Relaxed surfaces of CsCuBeTe2 (Pbcm)

Miller indices refer to the conventional cell with roughly a = 5.9 Å, b = 6.1 Å, c = 15.6 Å. A slab's termination, or an adsorbate's site, needn't be the most stable one. Unless it was free, the lattice is the bulk crystal's, which may come from another functional.

A (113) slab (16 Be, 16 Cs, 16 Cu and 32 Te atoms), relaxed in r2SCAN+rVV10:
80
Lattice="8.4148 0 0 3.9949 19.9697 0 0 0 28.0053" pbc="T T F"
Te 5.561 3.005 8.809
Te 7.558 12.988 8.82
Be 5.302 5.36 8.922
Be 7.299 15.344 8.932
Te 3.309 6.617 9.019
Cs 5.44 9.826 9.014
Te 5.306 16.599 9.021
Cs 7.436 19.812 9.013
Cu 1.163 5.246 9.089
Cu 3.161 15.228 9.099
Te 1.206 2.741 9.161
Te 7.373 6.513 9.19
Cs 9.497 9.706 9.162
Te 3.205 12.723 9.172
Te 9.371 16.496 9.193
Cs 11.495 19.693 9.162
Be 7.596 3.997 9.878
Be 9.594 13.981 9.886
Cu 3.448 4.099 10.012
Cu 5.445 14.084 10.022
Cu 5.228 2.724 11.452
Cu 7.222 12.704 11.462
Be 1.094 2.608 11.637
Be 3.087 12.595 11.649
Te 1.378 0.198 12.224
Te 3.373 10.181 12.225
Te 5.4 0.205 12.312
Cs 9.64 7.058 12.327
Te 7.398 10.187 12.315
Cs 11.637 17.046 12.336
Te 7.487 3.89 12.37
Cs 5.279 6.962 12.419
Te 9.48 13.881 12.375
Cs 7.275 16.948 12.428
Te 3.104 3.747 12.609
Te 5.1 13.733 12.617
Be 3.367 1.347 13.183
Cu 7.7 1.412 13.161
Be 5.363 11.329 13.179
Cu 9.7 11.406 13.161
Be 5.331 0.013 14.823
Cu 2.993 9.923 14.845
Be 7.33 10 14.826
Cu 4.993 19.917 14.844
Te 7.593 7.596 15.389
Te 9.589 17.582 15.397
Cs 5.418 4.381 15.577
Te 3.213 7.448 15.63
Cs 7.414 14.368 15.586
Te 5.206 17.439 15.635
Te 3.298 1.155 15.694
Cs 1.056 4.283 15.67
Te 5.295 11.142 15.69
Cs 3.053 14.272 15.678
Te 7.32 1.162 15.782
Te 9.32 11.148 15.78
Be 9.605 8.734 16.356
Be 11.599 18.721 16.368
Cu 5.471 8.625 16.543
Cu 7.465 18.605 16.553
Cu 7.248 7.245 17.983
Cu 9.245 17.23 17.994
Be 3.099 7.349 18.119
Be 5.097 17.332 18.127
Cs 1.198 1.637 18.843
Te 3.322 4.833 18.812
Te 9.488 8.606 18.833
Cs 3.196 11.623 18.843
Te 5.32 14.816 18.815
Te 11.487 18.589 18.845
Cu 9.532 6.101 18.906
Cu 11.53 16.084 18.916
Cs 5.257 1.517 18.992
Te 7.387 4.73 18.984
Cs 7.253 11.504 18.991
Te 9.384 14.713 18.986
Be 5.394 5.985 19.073
Be 7.391 15.969 19.083
Te 5.135 8.341 19.185
Te 7.132 18.324 19.196

A (111) slab (12 Be, 12 Cs, 12 Cu and 24 Te atoms), relaxed in r2SCAN+rVV10:
60
Lattice="8.4148 0 0 4.1366 16.0379 0 0 0 28.5662" pbc="T T F"
Cs 3.28 1.48 8.245
Cs 9.556 9.495 8.244
Te 3.398 6.395 9.192
Te 9.673 14.415 9.193
Te 7.486 6.439 9.55
Te 5.346 14.458 9.55
Be 5.402 5.293 9.765
Be 11.677 13.312 9.765
Cu 9.687 5.21 9.949
Cu 7.547 13.228 9.947
Te 5.651 3.11 10.707
Te 3.512 11.128 10.706
Te 1.272 2.966 11.085
Te 7.548 10.984 11.083
Be 7.703 4.485 11.196
Cu 3.513 4.606 11.217
Be 5.564 12.503 11.196
Cu 9.789 12.624 11.217
Cs 3.524 0.174 12.17
Cs 7.516 0.16 12.206
Cs 5.377 8.18 12.205
Cs 9.801 8.193 12.168
Cu 5.293 3.861 13.3
Cu 3.154 11.879 13.298
Be 1.197 3.877 13.402
Be 7.473 11.895 13.4
Te 7.578 5.323 13.558
Te 5.439 13.341 13.558
Te 3.206 5.34 13.725
Te 9.482 13.358 13.725
Te 1.497 1.871 14.842
Te 7.772 9.89 14.842
Te 5.54 1.887 15.008
Te 3.4 9.907 15.008
Be 3.507 3.333 15.164
Be 9.782 11.353 15.166
Cu 7.825 3.349 15.266
Cu 5.686 11.37 15.268
Cs 9.594 7.036 16.397
Cs 5.602 7.05 16.36
Cs 7.454 15.056 16.398
Cs 11.878 15.068 16.361
Cu 1.19 2.604 17.349
Cu 7.466 10.624 17.35
Be 5.415 2.726 17.37
Be 3.276 10.745 17.37
Te 3.431 4.244 17.481
Te 9.707 12.264 17.483
Te 7.467 4.1 17.859
Te 5.327 12.12 17.86
Cu 3.431 2 18.617
Cu 9.707 10.02 18.619
Be 7.716 1.917 18.801
Be 5.578 9.936 18.801
Te 5.632 0.771 19.016
Te 3.494 8.79 19.016
Te 1.305 0.815 19.374
Te 7.581 8.833 19.373
Cs 9.838 5.73 20.321
Cs 7.699 13.753 20.323

A (112) slab (12 Be, 12 Cs, 12 Cu and 24 Te atoms), relaxed in r2SCAN+rVV10:
60
Lattice="8.4148 0 0 -0.1416 17.6154 0 0 0 27.3331" pbc="T T F"
Te 7.541 10.18 8.177
Te 3.2 10.009 8.369
Cs 5.399 6.916 8.783
Cs 1.092 6.833 8.954
Te 3.325 3.679 9.405
Be 1.119 10.605 9.353
Cu 5.411 10.549 9.523
Be 5.325 2.442 9.634
Te 7.396 3.628 9.702
Cu 1.18 2.348 9.822
Te 5.617 0.126 10.084
Te 1.117 17.533 10.429
Cs 7.465 14.439 10.729
Cs 3.433 14.596 10.653
Cu 7.659 10.052 10.828
Be 7.655 1.29 10.922
Be 3.413 10.184 10.881
Cu 3.479 1.457 10.954
Te 1.362 11.487 11.578
Te 3.277 7.916 11.947
Te 5.414 11.36 11.9
Te 7.283 7.758 12.03
Cs 1.246 4.726 12.579
Cs 5.253 4.634 12.7
Cu 5.219 0.268 12.752
Cu 0.956 9.083 12.79
Be 1.157 0.233 12.883
Be 5.312 9.054 12.862
Te 7.528 1.599 13.426
Te 3.146 1.604 13.571
Te 1.416 15.543 13.762
Te 5.448 15.549 13.907
Cu 3.605 8.064 14.543
Be 7.664 8.093 14.471
Be 3.405 16.915 14.45
Cs 7.723 12.513 14.633
Cu 7.757 16.88 14.581
Cs 3.316 12.421 14.754
Te 5.693 9.389 15.303
Te 7.562 5.787 15.433
Te 1.284 9.232 15.386
Te 3.199 5.66 15.755
Cu 1.082 15.691 16.379
Be 5.321 15.857 16.411
Be 1.148 6.964 16.452
Cu 5.317 7.095 16.506
Cs 5.512 2.709 16.604
Cs 1.129 2.552 16.68
Te 3.302 17.23 16.904
Te 7.359 17.022 17.249
Cu 3.381 14.799 17.511
Te 5.581 13.52 17.632
Be 7.651 14.706 17.699
Cu 7.565 6.598 17.81
Te 1.237 13.468 17.929
Be 3.443 6.542 17.98
Cs 3.47 10.315 18.379
Cs 7.577 10.232 18.55
Te 1.361 7.139 18.964
Te 5.435 6.968 19.156

A (001) slab (4 Be, 4 Cs, 4 Cu and 8 Te atoms), relaxed in r2SCAN+rVV10:
20
Lattice="5.8998 0 0 0 6 0 0 0 31.8563" pbc="T T F"
Cs 1.383 2.907 8.57
Te 4.373 2.879 10.623
Te 1.695 5.888 10.554
Cu 5.748 4.627 12.021
Cu 0.226 1.371 12.088
Be 2.874 1.507 12.065
Be 3.124 4.491 12.051
Te 1.592 3.116 13.493
Te 4.291 0.112 13.557
Cs 1.371 0.101 15.935
Cs 4.529 3.101 15.921
Te 1.608 3.112 18.3
Te 4.308 0.116 18.364
Be 2.776 1.491 19.806
Cu 0.152 1.627 19.835
Cu 5.674 4.371 19.769
Be 3.026 4.507 19.792
Te 1.526 5.879 21.233
Te 4.205 2.888 21.303
Cs 4.517 5.907 23.286

A (112) slab (12 Be, 12 Cs, 12 Cu and 24 Te atoms), relaxed in r2SCAN+rVV10 with the first 20 atoms held:
60
Lattice="8.4148 0 0 -0.1416 17.6154 0 0 0 27.0356" pbc="T T F"
Te 1.351 1.993 11.886
Te 5.38 1.906 12.046
Be 3.368 3.325 12.515
Cu 7.623 3.348 12.472
Be 7.505 12.133 12.515
Cu 3.345 12.156 12.472
Cs 7.537 16.492 12.597
Cs 3.18 16.419 12.731
Te 5.488 13.385 13.291
Te 1.102 13.298 13.45
Te 7.455 9.877 13.585
Te 3.069 9.79 13.745
Cs 5.377 6.756 14.304
Cs 1.019 6.683 14.438
Be 5.33 2.235 14.521
Be 1.052 11.042 14.521
Cu 1.075 2.211 14.563
Cu 5.212 11.019 14.563
Te 3.318 3.653 14.99
Te 7.347 3.567 15.15
Te 5.317 4.137 8.037
Te 0.954 3.996 8.222
Cs 3.291 0.996 8.727
Cs 7.386 0.893 8.921
Be 7.295 4.672 9.158
Cu 3.161 4.628 9.289
Te 1.087 15.483 9.427
Be 3.068 14.232 9.552
Cu 7.339 14.178 9.697
Te 5.132 15.414 9.67
Te 3.307 11.898 9.845
Te 7.359 11.712 10.1
Cs 1.189 8.816 10.491
Cs 5.231 8.707 10.616
Cu 5.307 4.158 10.723
Be 1.142 4.253 10.733
Cu 1.137 13.15 10.841
Be 5.343 13.052 10.778
Te 7.503 5.694 11.306
Te 3.139 5.612 11.593
Te 5.417 17.563 15.443
Te 1.053 17.481 15.729
Cu 7.419 10.026 16.194
Be 7.556 1.306 16.303
Cu 3.391 1.402 16.313
Be 3.213 10.123 16.258
Cs 3.326 14.469 16.419
Cs 7.368 14.359 16.545
Te 1.197 11.463 16.936
Te 5.249 11.278 17.19
Cu 1.217 8.997 17.339
Te 3.425 7.761 17.366
Be 5.489 8.943 17.483
Te 7.47 7.692 17.609
Cu 5.537 0.932 17.746
Be 1.403 0.888 17.878
Cs 1.312 4.666 18.114
Cs 5.407 4.564 18.309
Te 7.745 1.564 18.814
Te 3.381 1.423 18.998

A (111) slab (12 Be, 12 Cs, 12 Cu and 24 Te atoms), relaxed in r2SCAN+rVV10 with the first 20 atoms held:
60
Lattice="8.4148 0 0 4.1366 16.0379 0 0 0 27.6391" pbc="T T F"
Te 3.318 11.079 12.249
Te 5.63 3.015 12.413
Te 7.347 11.031 12.425
Te 1.243 2.968 12.588
Cu 3.486 4.469 12.671
Be 7.646 4.456 12.718
Be 5.33 12.428 12.892
Cu 9.49 12.415 12.938
Cs 9.655 8.207 13.669
Cs 3.542 0.146 13.823
Cs 5.297 8.167 13.816
Cs 7.6 0.106 13.97
Cu 3.486 11.936 14.701
Be 7.646 11.924 14.747
Be 1.193 3.857 14.921
Cu 5.353 3.845 14.968
Te 7.596 5.346 15.051
Te 3.21 5.298 15.226
Te 5.63 13.321 15.214
Te 9.658 13.273 15.39
Te 7.528 12.421 8.078
Te 1.18 4.2 8.187
Te 3.177 12.307 8.308
Te 5.227 4.089 8.405
Be 9.51 13.104 9.148
Be 3.157 4.968 9.162
Cu 7.434 4.955 9.294
Cu 5.391 13.103 9.294
Cs 5.437 9.389 9.372
Cs 7.597 1.258 9.491
Cs 9.506 9.281 9.478
Cs 3.252 1.133 9.607
Cu 7.608 12.949 10.667
Be 3.383 13.052 10.704
Cu 9.585 4.861 10.796
Be 5.414 4.951 10.778
Te 3.367 6.496 10.988
Te 9.746 14.469 11.121
Te 7.416 6.481 11.284
Te 5.373 14.445 11.425
Te 7.603 9.907 16.214
Te 1.424 1.833 16.355
Te 3.23 9.882 16.518
Te 5.473 1.818 16.651
Cu 7.669 3.452 16.843
Be 3.425 3.362 16.861
Be 9.593 11.3 16.935
Cu 5.368 11.403 16.972
Cs 5.588 7.18 18.032
Cs 9.657 7.056 18.148
Cs 11.885 15.071 18.161
Cu 1.406 3.358 18.345
Cu 7.585 11.249 18.345
Cs 7.539 14.962 18.267
Be 5.682 3.345 18.477
Be 3.466 11.248 18.491
Te 3.612 4.225 19.234
Te 9.799 12.044 19.331
Te 7.66 4.114 19.452
Te 5.448 11.931 19.562

A (112) slab (20 Be, 20 Cs, 20 Cu and 40 Te atoms), relaxed in r2SCAN+rVV10 with the first 40 atoms held:
100
Lattice="8.4148 0 0 -0.1416 17.6154 0 0 0 34.725" pbc="T T F"
Te 1.351 15.59 13.883
Te 5.38 15.503 14.042
Cu 3.486 8.138 14.469
Be 7.646 8.114 14.511
Be 3.368 16.922 14.511
Cu 7.623 16.945 14.469
Cs 7.679 12.473 14.594
Cs 3.322 12.401 14.728
Te 5.63 9.366 15.287
Te 1.243 9.28 15.447
Te 7.596 5.859 15.582
Te 3.21 5.772 15.742
Cs 5.518 2.738 16.301
Cs 1.161 2.665 16.435
Be 1.193 7.024 16.518
Be 5.33 15.831 16.518
Cu 5.353 7.001 16.56
Cu 1.075 15.808 16.56
Te 3.318 17.25 16.987
Te 7.347 17.163 17.146
Te 5.63 13.581 17.579
Te 1.243 13.494 17.738
Be 3.51 6.105 18.207
Cu 7.765 6.128 18.165
Cu 3.486 14.936 18.165
Be 7.646 14.913 18.207
Cs 3.542 10.464 18.29
Cs 7.6 10.391 18.424
Te 1.493 7.357 18.983
Te 5.521 7.27 19.143
Te 3.46 3.849 19.278
Te 7.488 3.763 19.438
Cs 1.382 0.728 19.997
Cs 5.439 0.656 20.131
Be 5.472 5.014 20.214
Be 1.193 13.822 20.214
Cu 1.217 4.991 20.256
Cu 5.353 13.799 20.256
Te 7.596 15.241 20.683
Te 3.21 15.154 20.842
Te 7.539 10.135 8.164
Te 3.188 10.024 8.329
Cs 5.41 6.917 8.779
Cs 1.102 6.815 8.929
Be 1.11 10.589 9.341
Te 3.348 3.673 9.438
Cu 5.401 10.546 9.487
Be 5.343 2.415 9.644
Te 7.412 3.608 9.651
Cu 1.201 2.334 9.81
Te 5.621 0.082 10.08
Te 1.129 17.502 10.39
Cs 3.406 14.59 10.734
Be 7.666 1.278 10.842
Cu 7.634 10.039 10.809
Be 3.397 10.182 10.834
Cs 7.45 14.475 10.848
Cu 3.488 1.417 10.913
Te 1.343 11.456 11.578
Te 3.296 7.916 11.881
Te 5.401 11.343 11.872
Te 7.323 7.753 12.059
Cs 1.25 4.758 12.605
Cs 5.282 4.678 12.715
Be 1.167 0.225 12.844
Cu 5.291 0.203 12.796
Cu 1.029 9.029 12.859
Be 5.317 9.035 12.851
Te 7.554 1.639 13.304
Te 3.182 1.565 13.523
Te 1.521 11.564 21.202
Te 5.564 11.49 21.421
Cu 3.674 4.1 21.866
Be 7.801 4.094 21.874
Be 3.536 12.904 21.881
Cu 7.827 12.926 21.929
Cs 7.836 8.451 22.01
Cs 3.453 8.371 22.12
Te 5.795 5.376 22.666
Te 1.407 5.213 22.844
Te 7.717 1.786 22.853
Te 3.36 1.673 23.147
Cu 1.215 11.712 23.812
Be 1.307 2.947 23.891
Cu 5.484 3.09 23.916
Be 5.452 11.851 23.883
Cs 5.527 16.269 23.877
Cs 1.155 16.154 23.991
Te 3.432 13.243 24.335
Te 7.497 13.047 24.645
Cu 3.502 10.795 24.915
Te 5.706 9.521 25.074
Be 7.775 10.714 25.081
Cu 7.717 2.583 25.238
Te 1.355 9.456 25.287
Be 3.593 2.54 25.384
Cs 3.602 6.314 25.796
Cs 7.708 6.212 25.946
Te 1.516 3.105 26.396
Te 5.579 2.994 26.561
